Relaxed point defects in In4As3P (Pmm2)

Each is one defect in a periodic cell, named by the atoms that it adds and removes. Nearby atoms may have rearranged, and its site needn't be the most stable one. Unless it was free, the lattice is the bulk crystal's, which may come from another functional.

One interstitial Ar atom (ArAs18In24P6), relaxed in r2SCAN+rVV10:
49
Lattice="0 8.5309 -6.0316 0 8.5309 6.0316 12.7926 0 0" pbc="T T T"
As 10.66 8.532 -4.602
As 2.132 8.534 -4.52
As 6.398 8.531 -4.52
In 10.663 6.201 -3.151
In 10.662 10.867 -3.155
In 2.151 6.347 -3.046
In 6.376 6.345 -3.044
In 2.154 10.72 -3.045
In 6.382 10.718 -3.047
As 0.014 2.176 -1.497
As 4.266 2.185 -1.461
As 8.519 2.174 -1.497
As 0.051 6.347 -1.516
As 8.48 6.342 -1.519
As 4.262 6.37 -1.502
Ar 10.662 8.535 -1.536
As 0.051 10.724 -1.52
As 4.269 10.69 -1.507
As 8.481 10.719 -1.519
As 0.013 14.891 -1.496
As 4.265 14.879 -1.458
As 8.518 14.887 -1.496
In 4.267 8.531 -0.038
In 0.049 4.279 0.058
In 4.269 4.29 0.09
In 8.488 4.277 0.057
In 0.17 8.534 0.102
In 8.361 8.528 0.1
In 0.046 12.785 0.058
In 4.267 12.768 0.086
In 8.486 12.783 0.059
P 10.664 4.385 1.428
P 10.662 12.684 1.43
P 2.151 4.271 1.515
P 6.387 4.272 1.516
P 2.15 12.795 1.515
P 6.382 12.794 1.517
As 2.244 8.534 1.626
As 6.289 8.532 1.627
As 10.661 8.534 1.568
In 2.151 6.308 3.036
In 6.38 6.308 3.039
In 10.662 6.379 3.033
In 10.663 10.689 3.033
In 2.151 10.759 3.035
In 6.381 10.756 3.036
In 0.013 8.533 5.985
In 4.265 8.532 6.027
In 8.516 8.53 5.985

One interstitial Ar atom (ArAs18In24P6, charge -2), relaxed in r2SCAN+rVV10:
49
Lattice="0 8.5309 -6.0316 0 8.5309 6.0316 12.7926 0 0" pbc="T T T"
In 12.714 8.539 -5.938
As 2.088 8.526 -4.454
As 6.264 8.595 -4.478
As 10.535 8.331 -4.368
In 11.322 10.785 -3.241
In 6.367 6.353 -3.125
In 2.117 6.358 -2.963
In 2.121 10.71 -2.97
In 10.645 6.203 -2.946
In 6.549 10.714 -2.911
As 8.845 10.701 -1.649
As 4.122 2.175 -1.523
As 4.282 6.309 -1.509
As 8.441 6.4 -1.542
As 4.325 10.684 -1.492
As 4.296 14.933 -1.472
As 8.439 14.883 -1.471
As 12.791 6.272 -1.415
As 12.774 14.909 -1.445
As 0.185 10.637 -1.191
In 4.275 8.483 -0.068
In 8.566 8.601 -0.103
In 4.169 0.038 -0.002
Ar 10.465 2.165 0.029
In 8.52 12.709 0.013
In 8.372 17.01 0.022
In 4.2 4.241 0.111
In 8.328 4.388 0.087
In 0.014 8.411 0.116
In 4.265 12.806 0.053
In 12.762 4.177 0.243
In 0.01 12.828 0.176
As 6.408 8.524 1.435
P 10.49 4.537 1.545
As 2.205 8.443 1.539
As 10.623 8.553 1.541
P 6.386 12.787 1.452
P 10.615 12.771 1.491
P 2.169 12.87 1.522
P 6.285 4.215 1.579
P 2.135 4.276 1.601
In 6.382 6.362 2.944
In 2.075 10.712 2.861
In 6.181 10.698 2.893
In 10.538 10.726 2.965
In 2.141 6.338 3.093
In 10.599 6.468 3.093
As 0.036 10.684 4.431
As 8.22 10.712 4.429
